Relaxed crystal structures

CoIr (P4/mmm), relaxed in PBEsol:
{"group": "P4/mmm", "cell": {"a": 2.617, "c": 3.549}, "sites": [["Co", "1a", 0, 0, 0], ["Ir", "1d", 0.5, 0.5, 0.5]]}
